Relaxed structures from a DFT study of these cases:
- (2,4-dimethylpentadienyl)(ethylcyclopentadienyl)ruthenium adsorbed on a full inhibitor layer of trimethoxy(propyl)silane (bound by Si(nPr)(OMe)3 → SiC5H13O2* + CH3O*; 1.7 per nm²) on bare TiN(100)
- the reaction Ru(EtCp)(dmpd) → Ru(dmpd)* + EtCp* (Ru(EtCp)(dmpd) = (2,4-dimethylpentadienyl)(ethylcyclopentadienyl)ruthenium) at a full inhibitor layer of trimethoxy(propyl)silane (bound by Si(nPr)(OMe)3 → SiC5H13O2* + CH3O*; 1.7 per nm²) on bare TiN(100)
- the reaction [CH3O]* + Ru(EtCp)(dmpd) → dmpd* + [CH3O]Ru(EtCp) (Ru(EtCp)(dmpd) = (2,4-dimethylpentadienyl)(ethylcyclopentadienyl)ruthenium) at a full inhibitor layer of trimethoxy(propyl)silane (bound by Si(nPr)(OMe)3 → SiC5H13O2* + CH3O*; 1.7 per nm²) on bare TiN(100)
- the reaction Ru(EtCp)(dmpd) → Ru(EtCp)* + dmpd* (Ru(EtCp)(dmpd) = (2,4-dimethylpentadienyl)(ethylcyclopentadienyl)ruthenium) at a full inhibitor layer of trimethoxy(propyl)silane (bound by Si(nPr)(OMe)3 → SiC5H13O2* + CH3O*; 1.7 per nm²) on bare TiN(100)
- (2,4-dimethylpentadienyl)(ethylcyclopentadienyl)ruthenium adsorbed on a full inhibitor layer of trimethoxy(propyl)silane (bound by Si(nPr)(OMe)3 → SiC5H13O2* + CH3O*; 1.7 per nm²), less one molecule per cell, on bare TiN(100)
- the reaction [CH3O]* + Ru(EtCp)(dmpd) → dmpd* + [CH3O]Ru(EtCp) (Ru(EtCp)(dmpd) = (2,4-dimethylpentadienyl)(ethylcyclopentadienyl)ruthenium) at a full inhibitor layer of trimethoxy(propyl)silane (bound by Si(nPr)(OMe)3 → SiC5H13O2* + CH3O*; 1.7 per nm²), less one molecule per cell, on bare TiN(100)

They can include metastable forms and reference structures, such as a clean host or a free molecule. Learned potentials proposed many of the starting structures, and made any amorphous part.

A slab (C32H68N80O9RuSi3Ti80), relaxed in r2SCAN+rVV10 with the first 80 atoms held:
273
Lattice="13.3585 0 0 0 13.3585 0 0 0 30" pbc="T T F"
N 0 0 6
N 6.679 0 6
Ti 4.676 0.668 6
Ti 11.355 0.668 6
N 2.672 1.336 6
N 9.351 1.336 6
Ti 0.668 2.004 6
Ti 7.347 2.004 6
N 5.343 2.672 6
N 12.023 2.672 6
Ti 3.34 3.34 6
Ti 10.019 3.34 6
N 1.336 4.008 6
N 8.015 4.008 6
Ti 6.011 4.676 6
Ti 12.691 4.676 6
N 4.008 5.343 6
N 10.687 5.343 6
Ti 2.004 6.011 6
Ti 8.683 6.011 6
N 0 6.679 6
N 6.679 6.679 6
Ti 4.676 7.347 6
Ti 11.355 7.347 6
N 2.672 8.015 6
N 9.351 8.015 6
Ti 0.668 8.683 6
Ti 7.347 8.683 6
N 5.343 9.351 6
N 12.023 9.351 6
Ti 3.34 10.019 6
Ti 10.019 10.019 6
N 1.336 10.687 6
N 8.015 10.687 6
Ti 6.011 11.355 6
Ti 12.691 11.355 6
N 4.008 12.023 6
N 10.687 12.023 6
Ti 2.004 12.691 6
Ti 8.683 12.691 6
Ti 0 0 8.112
Ti 6.679 0 8.112
N 4.676 0.668 8.112
N 11.355 0.668 8.112
Ti 2.672 1.336 8.112
Ti 9.351 1.336 8.112
N 0.668 2.004 8.112
N 7.347 2.004 8.112
Ti 5.343 2.672 8.112
Ti 12.023 2.672 8.112
N 3.34 3.34 8.112
N 10.019 3.34 8.112
Ti 1.336 4.008 8.112
Ti 8.015 4.008 8.112
N 6.011 4.676 8.112
N 12.691 4.676 8.112
Ti 4.008 5.343 8.112
Ti 10.687 5.343 8.112
N 2.004 6.011 8.112
N 8.683 6.011 8.112
Ti 0 6.679 8.112
Ti 6.679 6.679 8.112
N 4.676 7.347 8.112
N 11.355 7.347 8.112
Ti 2.672 8.015 8.112
Ti 9.351 8.015 8.112
N 0.668 8.683 8.112
N 7.347 8.683 8.112
Ti 5.343 9.351 8.112
Ti 12.023 9.351 8.112
N 3.34 10.019 8.112
N 10.019 10.019 8.112
Ti 1.336 10.687 8.112
Ti 8.015 10.687 8.112
N 6.011 11.355 8.112
N 12.691 11.355 8.112
Ti 4.008 12.023 8.112
Ti 10.687 12.023 8.112
N 2.004 12.691 8.112
N 8.683 12.691 8.112
Ti 3.346 10.002 10.11
Ti 4.662 0.678 10.229
Ti 11.364 0.658 10.21
N 9.349 1.332 10.234
Ti 0.677 1.999 10.215
Ti 7.331 1.994 10.216
N 5.342 2.67 10.242
Ti 3.35 3.33 10.21
Ti 10.033 3.328 10.215
N 1.343 4.023 10.233
N 8.006 3.998 10.232
Ti 5.973 4.674 10.197
Ti 12.686 4.668 10.216
N 10.693 5.346 10.228
Ti 2.028 6.049 10.238
Ti 8.691 6.002 10.22
N 6.671 6.679 10.223
Ti 4.653 7.36 10.218
Ti 11.37 7.354 10.232
N 9.347 8.019 10.228
Ti 0.673 8.681 10.248
Ti 7.317 8.693 10.223
N 5.327 9.357 10.25
N 12.029 9.35 10.233
Ti 10.04 10.029 10.2
N 8.014 10.686 10.223
Ti 12.674 11.344 10.224
Ti 5.998 11.363 10.241
N 3.995 12.013 10.249
Ti 1.999 12.711 10.214
Ti 8.698 12.684 10.2
N 2.673 1.338 10.253
N 12.033 2.662 10.277
N 4.005 5.35 10.259
N 0.009 6.675 10.25
N 2.674 8.037 10.265
N 1.346 10.69 10.258
N 10.687 12.023 10.255
N 6.678 13.355 10.252
N 13.357 13.355 10.27
Ti 9.435 1.311 12.209
N 0.697 2.042 12.222
Ti 1.383 4.078 12.215
Ti 8.037 4.096 12.203
Ti 10.669 5.246 12.209
Ti 6.664 6.661 12.209
Ti 9.232 8.019 12.204
Ti 8.029 10.699 12.209
Ti 4.005 12.072 12.244
N 4.669 0.659 12.331
N 11.319 0.651 12.324
Ti 5.226 2.713 12.285
N 3.331 3.35 12.344
N 6.038 4.668 12.273
N 12.691 4.673 12.336
Ti 0.069 6.648 12.279
N 4.682 7.374 12.293
Ti 5.474 9.349 12.332
Ti 12.049 9.454 12.272
N 10.001 9.993 12.292
Ti 1.316 10.698 12.255
N 1.997 12.681 12.311
N 8.673 12.696 12.3
Ti 6.661 13.239 12.29
Ti 12.062 2.675 12.393
N 10.031 3.323 12.386
N 2.013 6.02 12.418
N 8.678 6.003 12.385
Ti 2.636 7.935 12.361
N 0.663 8.69 12.371
N 7.351 8.681 12.393
N 6.011 11.351 12.393
N 12.703 11.353 12.379
Ti 13.305 13.334 12.356
Ti 2.621 1.322 12.467
Ti 4.035 5.374 12.499
Ti 10.644 12.002 12.495
N 11.306 7.321 12.604
N 7.381 2.026 12.652
N 3.292 10.168 13.016
Ru 0.536 1.748 14.213
Si 7.101 1.91 14.329
O 4.377 5.417 14.329
Si 11.437 7.524 14.293
O 2.613 1.156 14.419
O 11.822 9.14 14.448
O 10.409 11.873 14.372
O 6.799 0.281 14.531
O 5.654 2.692 14.512
H 5.933 6.771 14.47
O 2.787 8.173 14.547
O 5.267 9.324 14.5
Si 3.61 9.616 14.601
H 8.41 11.366 14.555
H 12.405 12.855 14.614
O 12.776 6.678 14.743
H 12.426 3.999 14.826
H 9.033 7.34 14.796
H 2.689 12.489 14.808
H 6.337 5.081 14.885
C 5.54 5.842 14.943
H 9.582 10.066 14.911
H 4.219 0.02 14.958
H 8.965 3.322 15.008
C 9.411 11.149 14.992
C 3.136 0.079 15.132
C 12.412 2.946 15.115
H 7.125 8.743 15.119
C 13.216 0.002 15.164
H 11.401 2.557 15.249
H 0.403 9.215 15.174
H 12.818 10.742 15.209
H 0.721 12.678 15.156
H 2.448 6.311 15.347
C 9.957 7.07 15.332
H 9.214 1.659 15.447
H 3.835 3.091 15.364
H 9.917 5.968 15.364
C 12.785 9.667 15.367
C 8.457 2.462 15.47
H 6.36 11.924 15.539
C 6.191 9.086 15.566
C 4.841 2.856 15.692
C 2.647 7.314 15.707
H 1.564 4.003 15.835
C 6.671 12.941 15.769
H 5.362 6.086 15.999
C 0.034 2.481 16.109
C 12.983 6.271 16.107
H 6.375 10.006 16.124
H 9.333 11.402 16.06
H 2.944 0.193 16.206
H 0.564 5.742 16.165
H 4.83 1.932 16.273
H 5.231 3.67 16.299
H 3.559 7.303 16.303
H 1.836 7.689 16.325
H 5.802 8.333 16.256
C 3.46 10.389 16.288
H 1.483 11.296 16.33
H 4.099 11.283 16.294
H 7.627 12.921 16.294
H 5.916 0.049 16.405
H 12.178 5.607 16.43
H 12.473 9.466 16.395
C 12.752 0.216 16.58
C 1.145 3.362 16.62
H 9.793 8.725 16.709
H 13.033 7.141 16.767
C 9.878 7.635 16.759
H 11.279 12.046 16.794
C 8.119 2.804 16.928
H 3.984 9.658 16.927
H 1.96 2.742 17.003
H 7.483 3.695 16.952
H 7.757 7.23 17.002
C 2.13 10.699 16.976
C 12.915 1.45 17.055
H 1.609 9.757 17.172
H 9.985 3.839 17.307
H 10.801 7.428 17.306
C 12.129 12.453 17.349
H 7.531 2.003 17.388
H 0.829 4.011 17.449
C 8.698 7.053 17.528
H 12.83 11.625 17.494
H 8.806 5.972 17.644
C 9.38 3.042 17.749
H 10.005 2.146 17.771
H 12.67 1.724 18.082
H 3.677 4.589 18.054
H 2.832 12.392 18.14
H 5.944 6.032 18.218
C 3.756 5.635 18.327
C 2.341 11.429 18.298
H 11.788 12.781 18.332
C 4.935 6.398 18.38
H 8.608 7.488 18.525
H 6.406 8.816 18.469
C 2.682 6.466 18.727
H 9.144 3.324 18.776
H 1.645 6.163 18.819
C 4.6 7.709 18.809
H 1.396 11.622 18.808
C 3.2 7.737 19.02
H 2.971 10.838 18.965
H 5.086 9.767 19.128
C 5.571 8.784 19.182
H 2.639 8.583 19.399
C 6.152 8.6 20.589
H 6.664 7.639 20.665
H 6.863 9.393 20.841
H 5.353 8.604 21.332

A slab (C18H48N80O9Si3Ti80), relaxed in r2SCAN+rVV10 with the first 80 atoms held:
238
Lattice="13.3585 0 0 0 13.3585 0 0 0 25" pbc="T T F"
N 0 0 6
N 6.679 0 6
Ti 4.676 0.668 6
Ti 11.355 0.668 6
N 2.672 1.336 6
N 9.351 1.336 6
Ti 0.668 2.004 6
Ti 7.347 2.004 6
N 5.343 2.672 6
N 12.023 2.672 6
Ti 3.34 3.34 6
Ti 10.019 3.34 6
N 1.336 4.008 6
N 8.015 4.008 6
Ti 6.011 4.676 6
Ti 12.691 4.676 6
N 4.008 5.343 6
N 10.687 5.343 6
Ti 2.004 6.011 6
Ti 8.683 6.011 6
N 0 6.679 6
N 6.679 6.679 6
Ti 4.676 7.347 6
Ti 11.355 7.347 6
N 2.672 8.015 6
N 9.351 8.015 6
Ti 0.668 8.683 6
Ti 7.347 8.683 6
N 5.343 9.351 6
N 12.023 9.351 6
Ti 3.34 10.019 6
Ti 10.019 10.019 6
N 1.336 10.687 6
N 8.015 10.687 6
Ti 6.011 11.355 6
Ti 12.691 11.355 6
N 4.008 12.023 6
N 10.687 12.023 6
Ti 2.004 12.691 6
Ti 8.683 12.691 6
Ti 0 0 8.112
Ti 6.679 0 8.112
N 4.676 0.668 8.112
N 11.355 0.668 8.112
Ti 2.672 1.336 8.112
Ti 9.351 1.336 8.112
N 0.668 2.004 8.112
N 7.347 2.004 8.112
Ti 5.343 2.672 8.112
Ti 12.023 2.672 8.112
N 3.34 3.34 8.112
N 10.019 3.34 8.112
Ti 1.336 4.008 8.112
Ti 8.015 4.008 8.112
N 6.011 4.676 8.112
N 12.691 4.676 8.112
Ti 4.008 5.343 8.112
Ti 10.687 5.343 8.112
N 2.004 6.011 8.112
N 8.683 6.011 8.112
Ti 0 6.679 8.112
Ti 6.679 6.679 8.112
N 4.676 7.347 8.112
N 11.355 7.347 8.112
Ti 2.672 8.015 8.112
Ti 9.351 8.015 8.112
N 0.668 8.683 8.112
N 7.347 8.683 8.112
Ti 5.343 9.351 8.112
Ti 12.023 9.351 8.112
N 3.34 10.019 8.112
N 10.019 10.019 8.112
Ti 1.336 10.687 8.112
Ti 8.015 10.687 8.112
N 6.011 11.355 8.112
N 12.691 11.355 8.112
Ti 4.008 12.023 8.112
Ti 10.687 12.023 8.112
N 2.004 12.691 8.112
N 8.683 12.691 8.112
Ti 3.346 10.001 10.106
Ti 11.346 0.64 10.2
Ti 4.654 0.683 10.236
N 9.346 1.333 10.232
Ti 0.694 1.996 10.189
Ti 7.335 1.992 10.203
N 5.342 2.668 10.247
N 12.035 2.663 10.231
Ti 3.347 3.33 10.217
Ti 10.018 3.334 10.221
N 1.338 4.015 10.234
N 8 4.001 10.231
Ti 5.97 4.67 10.205
Ti 12.69 4.694 10.215
N 10.69 5.349 10.226
Ti 2.03 6.037 10.242
Ti 8.69 6.005 10.215
N 0.012 6.678 10.237
N 6.669 6.679 10.227
Ti 4.65 7.359 10.227
Ti 11.366 7.353 10.215
N 9.347 8.024 10.234
Ti 7.32 8.697 10.221
N 12.031 9.348 10.237
Ti 10.047 10.04 10.209
N 8.018 10.688 10.229
Ti 12.681 11.341 10.232
Ti 5.995 11.364 10.248
N 4.001 12.012 10.248
Ti 2.024 12.703 10.213
Ti 8.703 12.685 10.207
N 0.005 13.355 10.233
N 6.678 13.356 10.249
N 2.668 1.338 10.261
N 4.004 5.347 10.265
N 2.674 8.032 10.265
Ti 0.674 8.673 10.255
N 5.329 9.356 10.25
N 1.349 10.688 10.256
N 10.694 12.023 10.26
Ti 9.452 1.311 12.212
Ti 12.042 2.68 12.204
Ti 1.352 4.004 12.215
Ti 8.038 4.097 12.203
Ti 10.656 5.241 12.202
Ti 6.661 6.66 12.207
Ti 9.238 8.027 12.206
Ti 8.042 10.704 12.212
Ti 13.346 13.352 12.216
N 4.665 0.66 12.345
N 0.646 2.017 12.326
Ti 5.216 2.714 12.284
N 3.322 3.34 12.344
N 6.03 4.669 12.3
Ti 0.087 6.633 12.267
N 4.677 7.37 12.325
Ti 2.638 7.931 12.346
Ti 5.477 9.348 12.325
Ti 12.056 9.468 12.273
N 10.013 10.003 12.328
Ti 1.322 10.704 12.256
Ti 4.001 12.08 12.252
N 1.992 12.696 12.33
N 8.691 12.696 12.325
Ti 6.66 13.232 12.281
N 11.368 0.681 12.358
N 10.021 3.325 12.397
N 12.685 4.659 12.364
N 2.005 6.002 12.416
N 8.676 6.009 12.395
N 0.669 8.688 12.378
N 7.353 8.683 12.398
N 6.013 11.346 12.404
N 12.724 11.365 12.387
Ti 2.614 1.321 12.495
Ti 4.019 5.372 12.485
Ti 10.681 12.02 12.514
N 11.304 7.315 12.607
N 7.389 2.02 12.657
N 3.28 10.172 13.063
Si 7.115 1.878 14.321
Si 11.563 7.445 14.275
O 2.583 1.258 14.384
O 4.259 5.378 14.382
O 10.573 11.956 14.411
O 6.774 0.256 14.508
O 5.691 2.696 14.546
O 11.887 9.063 14.481
O 5.269 9.332 14.544
O 13.002 6.669 14.619
H 5.782 6.758 14.573
Si 3.611 9.63 14.625
O 2.774 8.19 14.653
H 8.603 11.404 14.716
H 3.933 13.132 14.85
H 9.013 3.226 15.029
H 6.209 5.081 14.994
C 5.392 5.822 15.024
H 9.247 7.27 14.976
H 2.221 12.686 14.991
C 2.931 0.157 15.133
H 12.397 4.717 15.066
H 7.154 8.793 15.092
H 0.461 9.449 15.076
C 9.62 11.276 15.142
H 0.773 5.055 15.172
H 9.821 10.194 15.176
H 6.287 11.835 15.343
H 3.843 2.92 15.391
C 13.139 5.461 15.37
H 10.092 5.818 15.399
C 10.189 6.913 15.419
C 12.797 9.66 15.399
H 12.603 10.733 15.39
H 9.217 1.552 15.463
C 8.485 2.375 15.482
H 2.703 6.331 15.498
C 6.219 9.088 15.572
C 4.865 2.753 15.716
C 6.559 12.837 15.674
C 2.532 7.365 15.793
H 5.189 6.056 16.084
H 1.505 7.513 16.131
H 2.963 0.393 16.209
H 5.886 8.285 16.233
H 6.392 9.989 16.166
H 3.971 11.426 16.235
H 9.575 11.648 16.179
H 4.918 1.812 16.267
C 3.446 10.466 16.297
H 1.435 11.261 16.34
H 7.469 12.788 16.277
H 5.741 13.244 16.274
H 5.198 3.57 16.357
H 13.043 5.672 16.437
H 12.643 9.261 16.406
H 3.219 7.62 16.606
C 8.125 2.718 16.933
H 7.487 3.608 16.944
C 10.284 7.415 16.865
H 10.386 8.505 16.862
H 4.073 9.855 16.965
C 2.092 10.664 16.976
H 1.602 9.695 17.102
H 8.154 7.439 17.243
H 9.972 3.769 17.348
H 11.189 7.023 17.341
H 7.531 1.915 17.384
H 8.943 5.939 17.721
C 9.062 7.024 17.688
H 9.996 2.074 17.819
C 9.367 2.966 17.78
H 2.692 12.32 18.239
C 2.224 11.338 18.337
H 9.131 7.388 18.715
H 9.113 3.249 18.803
H 1.251 11.478 18.812
H 2.844 10.74 19.01

A slab (C26H52N80O6RuSi2Ti80), relaxed in r2SCAN+rVV10 with the first 80 atoms held:
247
Lattice="13.3585 0 0 0 13.3585 0 0 0 27.5" pbc="T T F"
N 0 0 6
N 6.679 0 6
Ti 4.676 0.668 6
Ti 11.355 0.668 6
N 2.672 1.336 6
N 9.351 1.336 6
Ti 0.668 2.004 6
Ti 7.347 2.004 6
N 5.343 2.672 6
N 12.023 2.672 6
Ti 3.34 3.34 6
Ti 10.019 3.34 6
N 1.336 4.008 6
N 8.015 4.008 6
Ti 6.011 4.676 6
Ti 12.691 4.676 6
N 4.008 5.343 6
N 10.687 5.343 6
Ti 2.004 6.011 6
Ti 8.683 6.011 6
N 0 6.679 6
N 6.679 6.679 6
Ti 4.676 7.347 6
Ti 11.355 7.347 6
N 2.672 8.015 6
N 9.351 8.015 6
Ti 0.668 8.683 6
Ti 7.347 8.683 6
N 5.343 9.351 6
N 12.023 9.351 6
Ti 3.34 10.019 6
Ti 10.019 10.019 6
N 1.336 10.687 6
N 8.015 10.687 6
Ti 6.011 11.355 6
Ti 12.691 11.355 6
N 4.008 12.023 6
N 10.687 12.023 6
Ti 2.004 12.691 6
Ti 8.683 12.691 6
Ti 0 0 8.112
Ti 6.679 0 8.112
N 4.676 0.668 8.112
N 11.355 0.668 8.112
Ti 2.672 1.336 8.112
Ti 9.351 1.336 8.112
N 0.668 2.004 8.112
N 7.347 2.004 8.112
Ti 5.343 2.672 8.112
Ti 12.023 2.672 8.112
N 3.34 3.34 8.112
N 10.019 3.34 8.112
Ti 1.336 4.008 8.112
Ti 8.015 4.008 8.112
N 6.011 4.676 8.112
N 12.691 4.676 8.112
Ti 4.008 5.343 8.112
Ti 10.687 5.343 8.112
N 2.004 6.011 8.112
N 8.683 6.011 8.112
Ti 0 6.679 8.112
Ti 6.679 6.679 8.112
N 4.676 7.347 8.112
N 11.355 7.347 8.112
Ti 2.672 8.015 8.112
Ti 9.351 8.015 8.112
N 0.668 8.683 8.112
N 7.347 8.683 8.112
Ti 5.343 9.351 8.112
Ti 12.023 9.351 8.112
N 3.34 10.019 8.112
N 10.019 10.019 8.112
Ti 1.336 10.687 8.112
Ti 8.015 10.687 8.112
N 6.011 11.355 8.112
N 12.691 11.355 8.112
Ti 4.008 12.023 8.112
Ti 10.687 12.023 8.112
N 2.004 12.691 8.112
N 8.683 12.691 8.112
Ti 11.345 0.64 10.207
Ti 4.686 0.68 10.239
N 2.669 1.34 10.237
N 9.346 1.336 10.233
Ti 0.664 2.003 10.205
Ti 7.336 1.997 10.203
N 5.343 2.671 10.236
N 12.029 2.668 10.235
Ti 10.023 3.333 10.227
Ti 3.358 3.356 10.221
N 1.338 4.008 10.235
N 8.006 4.001 10.235
Ti 5.98 4.668 10.218
Ti 12.696 4.703 10.225
N 10.692 5.35 10.236
Ti 2.017 6.014 10.224
Ti 8.688 6.009 10.228
N 0.007 6.681 10.241
N 6.676 6.677 10.229
Ti 4.667 7.323 10.206
Ti 11.363 7.355 10.19
N 2.671 8.016 10.232
N 9.357 8.022 10.242
Ti 0.647 8.672 10.247
Ti 7.346 8.685 10.219
N 5.345 9.346 10.232
Ti 3.347 10.009 10.198
Ti 10.044 10.037 10.224
N 1.331 10.684 10.236
N 8.017 10.686 10.237
Ti 12.665 11.349 10.228
Ti 6.011 11.373 10.236
N 4.005 12.024 10.23
Ti 2.003 12.686 10.209
Ti 8.694 12.692 10.223
N 0 13.356 10.235
N 6.685 0.002 10.254
N 4.003 5.343 10.265
N 12.021 9.349 10.256
N 10.683 12.023 10.266
Ti 2.647 1.307 12.218
Ti 9.451 1.321 12.222
Ti 12.049 2.684 12.219
Ti 1.352 3.982 12.222
Ti 8.046 4.097 12.213
Ti 10.664 5.253 12.219
Ti 6.658 6.67 12.214
Ti 2.692 8.041 12.231
Ti 9.25 8.024 12.23
Ti 5.354 9.371 12.237
Ti 1.366 10.684 12.218
Ti 8.033 10.682 12.224
Ti 3.986 12.014 12.216
Ti 13.34 13.347 12.227
Ti 5.214 2.732 12.275
N 6.023 4.68 12.328
Ti 0.127 6.637 12.281
N 4.683 7.359 12.314
Ti 12.047 9.484 12.304
N 3.34 10.026 12.315
N 10.007 10.007 12.342
N 8.673 12.699 12.332
Ti 6.634 13.228 12.288
N 4.662 0.663 12.381
N 11.368 0.683 12.36
N 0.668 1.997 12.387
N 3.314 3.328 12.372
N 10.024 3.332 12.399
N 12.696 4.668 12.382
N 2.012 6.017 12.388
N 8.678 6.012 12.399
N 0.674 8.695 12.368
N 7.34 8.679 12.403
N 6.003 11.338 12.406
N 12.709 11.367 12.385
N 2.001 12.687 12.382
Ti 3.988 5.38 12.506
Ti 10.66 12.031 12.513
N 7.378 2.019 12.665
N 11.311 7.31 12.703
Si 7.058 1.945 14.321
O 4.107 5.428 14.422
Si 11.664 7.402 14.355
O 10.55 12.011 14.415
O 5.568 2.672 14.479
O 13.206 6.765 14.544
H 9.74 1.182 14.635
H 5.985 6.303 14.646
O 11.819 9.039 14.586
O 6.863 0.33 14.674
H 8.666 7.315 14.74
H 8.527 11.839 14.754
H 2.931 12.742 14.823
H 3.072 7.431 14.893
H 5.577 8.407 14.933
H 8.632 3.645 15.024
C 3.334 8.475 15.045
H 9.475 10.358 15.028
H 11.072 3.237 15.075
H 13.134 4.753 15.073
C 4.673 8.976 15.086
C 9.495 11.457 15.121
H 0.639 11.865 15.134
H 4.038 1.512 15.248
C 5.214 5.72 15.199
H 3.835 3.291 15.338
H 1.347 5.576 15.258
H 1.37 9.491 15.28
C 2.446 9.564 15.28
C 4.539 2.465 15.443
H 10.401 5.601 15.448
C 0.267 5.683 15.377
C 4.592 10.377 15.376
H 5.437 11.043 15.43
C 8.34 2.676 15.455
H 5.732 4.813 15.545
C 3.216 10.749 15.497
C 9.576 1.764 15.556
C 10.528 6.676 15.642
C 9.154 7.353 15.724
H 12.028 10.748 15.673
C 2.709 12.143 15.718
C 12.054 9.674 15.841
H 11.71 1.827 15.938
C 10.862 2.512 15.87
H 9.278 8.414 15.962
C 1.217 12.229 15.989
C 6.541 13.244 15.987
H 4.942 6.323 16.077
H 5.461 13.14 16.102
H 9.56 11.701 16.195
H 7.02 12.28 16.163
H 0.913 13.261 16.17
H 9.394 0.989 16.307
H 13.018 9.368 16.255
H 0.032 5.896 16.424
H 4.958 2.461 16.454
H 7.946 2.911 16.451
H 8.032 5.662 16.484
H 3.27 12.6 16.54
H 11.027 6.734 16.621
H 11.266 9.403 16.552
H 6.91 0.591 16.74
C 8.226 6.706 16.745
H 10.784 3.065 16.811
H 7.264 7.222 16.796
H 0.941 11.63 16.862
Ru 3.799 9.241 17.065
H 2.928 6.614 17.683
H 8.672 6.723 17.744
H 0.817 7.697 17.773
H 6.392 9.768 18.057
C 3.446 7.427 18.188
H 5.54 11.957 18.342
C 5.481 9.285 18.406
H 0.597 9.285 18.53
C 1.101 8.321 18.623
H 4.318 7.1 18.736
C 2.598 8.469 18.676
H 5.666 8.334 18.888
C 4.471 10.18 18.882
H 3.871 12.264 18.864
C 4.756 11.649 19.037
C 3.131 9.733 19.082
H 2.404 10.499 19.34
H 0.734 7.829 19.529
H 5.121 11.859 20.048
